Relaxed structures: P42/mnm ZnSb2O6(101) on P3121 AlPO4(10-10)

1 cell of ZnSb2O6(101) on 1 of AlPO4(10-10), with [010] along [1-210]; the film is strained by +4.8% and +4.6% in the plane and −4.3% along its normal. The learned potential PET-MAD placed the film on the substrate, for up to three pairs of terminations. DFT then relaxed up to 6 Å on each side of the interface, with the rest of the substrate held and the rest of the film rigid, and the same atoms of each slab alone.

The interface (15 Al, 120 O, 15 P, 20 Sb and 10 Zn atoms), relaxed in r2SCAN+rVV10:
180
Lattice="4.8919 0 0 0 10.8831 0 0 0 57.6" pbc="T T F"
O 4.5 2.461 6.929
O 2.451 1.32 7.966
P 3.928 1.812 8.094
O 4.664 0.504 8.601
Al 1.43 0.247 8.769
O 3.707 8.447 9.304
O 3.943 2.711 9.398
O 1.906 10.123 10.03
P 2.846 8.904 10.389
Al 3.436 2.731 10.993
O 1.879 7.85 10.975
O 1.774 2.127 11.165
O 3.637 9.487 11.633
O 3.629 4.21 11.817
O 4.44 1.387 12.114
O 4.465 6.528 12.219
Al 1.153 7.257 12.396
P 1.083 1.711 12.465
P 3.583 5.421 12.767
Al 3.459 10.724 12.772
O 1.815 0.494 13.022
O 2.152 5.903 12.955
O 1.104 2.861 13.451
O 1.078 8.542 13.612
O 4.102 4.93 14.122
O 4.196 10.214 14.258
Al 0.189 3.628 14.74
P 0.192 9.069 14.74
O 4.196 7.925 15.221
O 4.102 2.325 15.358
O 1.083 9.581 15.865
O 1.154 4.297 16.015
O 2.153 1.303 16.483
O 1.988 6.586 16.496
P 3.573 1.814 16.692
Al 3.575 7.255 16.695
Al 1.129 0 17.022
P 1.127 5.442 17.024
O 4.434 0.669 17.22
O 4.599 5.953 17.234
O 3.6 2.959 17.702
O 3.529 8.558 17.852
O 1.656 4.93 18.359
O 1.75 10.214 18.495
Al 2.635 3.628 18.977
P 2.638 9.069 18.977
O 1.75 7.925 19.458
O 1.656 2.325 19.594
O 3.529 9.581 20.102
O 3.6 4.297 20.251
O 4.599 1.303 20.719
O 4.434 6.586 20.733
P 1.127 1.814 20.929
Al 1.129 7.255 20.931
Al 3.575 0 21.258
P 3.573 5.442 21.261
O 1.988 0.669 21.457
O 2.153 5.953 21.47
O 1.154 2.959 21.938
O 1.083 8.558 22.088
O 4.102 4.93 22.595
O 4.196 10.214 22.732
Al 0.189 3.628 23.213
P 0.192 9.069 23.213
O 4.196 7.925 23.695
O 4.102 2.325 23.831
O 1.264 4.3 24.32
O 1.067 9.616 24.364
O 1.863 6.662 24.688
Al 3.492 7.193 25.079
O 2.29 1.384 25.197
P 3.728 1.889 25.269
P 1.165 5.45 25.293
O 4.553 5.797 25.634
Al 1.292 10.879 25.614
O 4.619 0.755 25.761
O 3.888 3.095 26.225
O 3.276 8.314 26.335
O 1.855 4.972 26.531
O 2.008 10.262 27.098
Al 3.414 4.477 27.192
P 2.441 8.847 27.523
O 1.154 8.047 27.734
O 3.442 6.165 28.159
O 3.425 8.757 28.714
O 2.778 4.035 28.824
Al 4.819 7.305 28.848
O 0.91 5.728 28.856
P 2.365 5.473 29.187
O 3.414 0.583 30.327
O 2.697 6.093 30.528
O 0.223 7.788 30.514
Zn 3.901 9.536 30.723
O 3.115 3.272 31.677
O 2.409 8.73 31.797
O 0.394 5.251 31.918
Sb 1.405 6.918 31.913
Sb 3.839 1.427 31.951
O 0.127 10.573 32.07
O 2.439 0.695 33.089
Sb 3.92 4.398 33.09
O 2.886 6.171 33.06
O 0.016 2.494 33.238
Sb 1.49 9.791 33.248
O 0.558 7.979 33.35
O 2.444 3.766 34.354
O 3.003 9.205 34.397
Zn 3.906 7.213 34.547
Zn 1.472 1.807 34.551
O 4.87 5.258 34.632
O 0.556 10.708 34.73
O 3.067 1.1 35.719
O 2.342 6.546 35.719
Sb 1.484 4.678 35.846
Sb 3.931 10.116 35.89
O 0.532 2.875 36.024
O 4.87 8.316 36.028
O 2.978 3.957 37.014
O 2.425 9.402 37.016
Sb 3.931 2.16 37.176
Sb 1.474 7.603 37.177
O 4.803 0.292 37.323
O 0.602 5.739 37.324
O 2.431 1.559 38.375
O 2.974 6.999 38.373
Zn 3.922 5.046 38.517
Zn 1.481 10.486 38.516
O 4.874 3.093 38.661
O 0.526 8.531 38.661
O 2.353 4.349 39.712
O 3.049 9.791 39.712
Sb 1.479 2.483 39.86
Sb 3.921 7.926 39.86
O 0.532 0.685 40.015
O 4.87 6.126 40.02
O 2.978 1.767 41.006
O 2.425 7.212 41.008
Sb 1.474 5.413 41.168
Sb 3.931 10.853 41.168
O 0.602 3.549 41.316
O 4.803 8.985 41.315
O 2.974 4.809 42.365
O 2.431 10.252 42.367
Zn 3.922 2.856 42.509
Zn 1.481 8.296 42.508
O 4.874 0.903 42.653
O 0.526 6.341 42.653
O 2.353 2.159 43.704
O 3.049 7.601 43.704
Sb 1.479 0.293 43.852
Sb 3.921 5.736 43.852
O 4.87 3.936 44.012
O 0.532 9.378 44.007
O 2.425 5.021 44.999
O 2.978 10.46 44.998
Sb 1.474 3.223 45.16
Sb 3.931 8.662 45.16
O 0.611 1.349 45.315
O 4.785 6.801 45.339
O 3.025 2.634 46.274
O 2.384 8.09 46.421
Zn 3.903 0.641 46.497
Zn 1.472 6.174 46.468
O 0.575 4.182 46.623
O 4.861 9.562 46.694
O 3.002 5.373 47.578
O 2.435 0 47.799
Sb 3.965 3.566 47.755
O 0.011 1.782 47.899
Sb 1.458 9.009 47.993
O 0.463 7.197 48.247
O 2.602 2.789 48.91
Sb 1.391 1.114 49.106
Sb 3.688 6.417 49.09
O 2.89 8.214 49.117
O 4.833 4.63 49.204
O 0.65 10.162 49.406
Zn 1.613 3.996 50.175
O 2.578 5.664 50.446
O 0.956 2.113 50.652

The strained slab of P42/mnm ZnSb2O6(101) alone (60 O, 20 Sb and 10 Zn atoms), relaxed in r2SCAN+rVV10:
90
Lattice="4.8919 0 0 0 10.8831 0 0 0 33.6" pbc="T T F"
O 3.425 0.362 6.666
O 0.135 7.681 6.88
Zn 4.061 9.355 7.162
O 3.106 3.177 7.905
O 2.386 8.714 8.13
Sb 3.837 1.345 8.218
O 0.436 5.151 8.217
Sb 1.239 6.939 8.232
O 0.144 10.547 8.444
O 2.897 6.143 9.055
Sb 3.898 4.334 9.309
O 2.455 0.677 9.412
O 4.874 2.456 9.521
Sb 1.521 9.778 9.582
O 0.557 7.962 9.75
O 2.406 3.784 10.6
O 3.026 9.18 10.709
Zn 1.456 1.802 10.824
Zn 3.895 7.179 10.842
O 4.809 5.245 10.891
O 0.586 10.702 11.063
O 3.067 1.103 12.009
O 2.319 6.54 11.966
Sb 1.46 4.674 12.113
Sb 3.939 10.116 12.186
O 0.527 2.877 12.311
O 4.865 8.318 12.316
O 2.973 3.959 13.302
O 2.421 9.403 13.303
Sb 3.926 2.161 13.463
Sb 1.47 7.605 13.464
O 4.799 0.294 13.611
O 0.598 5.741 13.611
O 2.427 1.561 14.662
O 2.969 7 14.661
Zn 3.918 5.048 14.804
Zn 1.477 10.487 14.803
O 4.869 3.095 14.948
O 0.522 8.533 14.948
O 2.349 4.35 16
O 3.044 9.792 16
Sb 1.475 2.485 16.148
Sb 3.917 7.928 16.148
O 0.527 0.687 16.303
O 4.865 6.128 16.308
O 2.973 1.769 17.294
O 2.421 7.213 17.295
Sb 1.47 5.415 17.456
Sb 3.926 10.854 17.455
O 0.598 3.551 17.603
O 4.799 8.987 17.602
O 2.969 4.81 18.652
O 2.427 10.254 18.654
Zn 3.918 2.858 18.796
Zn 1.477 8.297 18.795
O 4.869 0.904 18.94
O 0.522 6.343 18.94
O 2.349 2.16 19.992
O 3.044 7.602 19.991
Sb 1.475 0.294 20.139
Sb 3.917 5.737 20.139
O 4.865 3.938 20.299
O 0.527 9.38 20.295
O 2.421 5.023 21.287
O 2.973 10.462 21.285
Sb 1.47 3.224 21.448
Sb 3.926 8.664 21.447
O 0.606 1.351 21.603
O 4.781 6.802 21.626
O 3.021 2.636 22.562
O 2.38 8.091 22.708
Zn 3.899 0.643 22.784
Zn 1.468 6.175 22.755
O 0.571 4.183 22.91
O 4.857 9.564 22.981
O 2.998 5.374 23.865
Sb 3.961 3.567 24.042
O 2.43 0.002 24.086
O 0.007 1.783 24.186
Sb 1.453 9.011 24.28
O 0.459 7.198 24.534
O 2.598 2.791 25.198
Sb 1.386 1.116 25.394
Sb 3.683 6.418 25.378
O 2.885 8.216 25.404
O 4.828 4.632 25.491
O 0.645 10.164 25.694
Zn 1.609 3.997 26.462
O 2.573 5.665 26.733
O 0.951 2.115 26.94
